Relaxed structures: Cr(110) on LaScO3(001) (orthorhombic perovskite structure)

The metal film is strained to fit the substrate, and the learned potential PET-MAD placed it. DFT then relaxed the substrate's upper half and the film's two nearest planes, with the rest of the film rigid.

The substrate's slab alone (8 La, 24 O and 8 Sc atoms), relaxed in r2SCAN+rVV10:
40
Lattice="5.7757 0 0 0 8.0714 0 0 0 29.0543" pbc="T T F"
O 3.713 4.114 5.5
O 3.713 8.003 5.502
O 0.271 2.022 5.806
La 2.684 2.023 6.149
La 2.697 6.058 6.321
Sc 5.529 0.083 6.372
Sc 5.529 3.96 6.371
O 0.149 6.058 6.53
O 1.63 0.295 7.516
O 1.631 3.757 7.514
O 4.667 0.357 8.128
O 4.666 3.684 8.126
O 3.124 6.056 8.607
La 0.253 2.021 9.157
Sc 2.877 4.042 9.165
La 5.584 6.056 9.18
Sc 2.877 8.07 9.166
O 2.703 2.02 9.693
O 1.18 4.453 10.339
O 1.18 7.654 10.339
O 4.074 4.503 10.845
O 4.074 7.609 10.845
O 5.567 2.02 11.505
Sc 5.758 4.052 12.018
La 2.711 6.055 12.035
Sc 5.758 8.059 12.019
La 3.122 2.02 12.051
O 0.261 6.055 12.603
O 1.739 0.395 13.096
O 1.74 3.649 13.095
O 4.484 0.268 13.647
O 4.488 3.772 13.651
O 3.03 6.054 14.69
Sc 2.637 0.083 14.835
Sc 2.638 3.953 14.835
La 5.584 6.049 14.885
La 5.601 2.019 14.957
O 3.182 2.019 15.366
O 0.813 4.1 15.69
O 0.814 8.003 15.694

The substrate's slab alone (8 La, 24 O and 8 Sc atoms), relaxed in r2SCAN+rVV10:
40
Lattice="5.7757 0 0 0 8.0714 0 0 0 29.0543" pbc="T T F"
O 3.713 4.114 5.5
O 3.713 8.003 5.502
O 0.271 2.022 5.806
La 2.684 2.023 6.149
La 2.697 6.058 6.321
Sc 5.529 0.083 6.372
Sc 5.529 3.96 6.371
O 0.149 6.058 6.53
O 1.63 0.295 7.516
O 1.631 3.757 7.514
O 4.667 0.357 8.128
O 4.666 3.684 8.126
O 3.124 6.056 8.607
La 0.253 2.021 9.157
Sc 2.877 4.042 9.165
La 5.584 6.056 9.18
Sc 2.877 8.07 9.166
O 2.703 2.02 9.693
O 1.18 4.453 10.339
O 1.18 7.654 10.339
O 4.077 4.5 10.844
O 4.076 7.611 10.845
O 5.571 2.019 11.5
Sc 5.756 4.046 12.024
La 2.694 6.056 12.012
Sc 5.756 8.064 12.024
La 3.129 2.02 12.051
O 0.239 6.055 12.599
O 1.762 0.365 13.073
O 1.761 3.674 13.074
O 4.498 0.292 13.664
O 4.497 3.746 13.662
O 3.03 6.055 14.688
Sc 2.63 0.08 14.826
Sc 2.63 3.959 14.826
La 5.578 6.056 14.879
La 5.567 2.019 15.023
O 3.154 2.02 15.383
O 0.811 4.107 15.689
O 0.812 8.003 15.69

The strained film alone (32 Cr atoms), relaxed in r2SCAN+rVV10:
32
Lattice="5.7757 0 0 0 8.0714 0 0 0 29.0543" pbc="T T F"
Cr 1.327 1.418 17.674
Cr 4.215 1.418 17.674
Cr 2.771 3.436 17.674
Cr 5.659 3.436 17.674
Cr 1.327 5.453 17.674
Cr 4.215 5.453 17.674
Cr 2.771 7.471 17.674
Cr 5.659 7.471 17.674
Cr 2.771 1.418 19.78
Cr 5.658 1.418 19.78
Cr 1.327 3.436 19.78
Cr 4.215 3.436 19.78
Cr 2.771 5.454 19.78
Cr 5.658 5.454 19.78
Cr 1.327 7.471 19.78
Cr 4.215 7.471 19.78
Cr 1.326 1.418 21.889
Cr 4.214 1.418 21.889
Cr 2.77 3.436 21.888
Cr 5.658 3.436 21.888
Cr 1.326 5.454 21.889
Cr 4.214 5.454 21.889
Cr 2.77 7.471 21.888
Cr 5.658 7.471 21.888
Cr 2.77 1.418 23.971
Cr 5.658 1.418 23.971
Cr 1.326 3.436 23.971
Cr 4.214 3.436 23.971
Cr 2.77 5.454 23.971
Cr 5.658 5.454 23.971
Cr 1.326 7.471 23.971
Cr 4.214 7.471 23.971
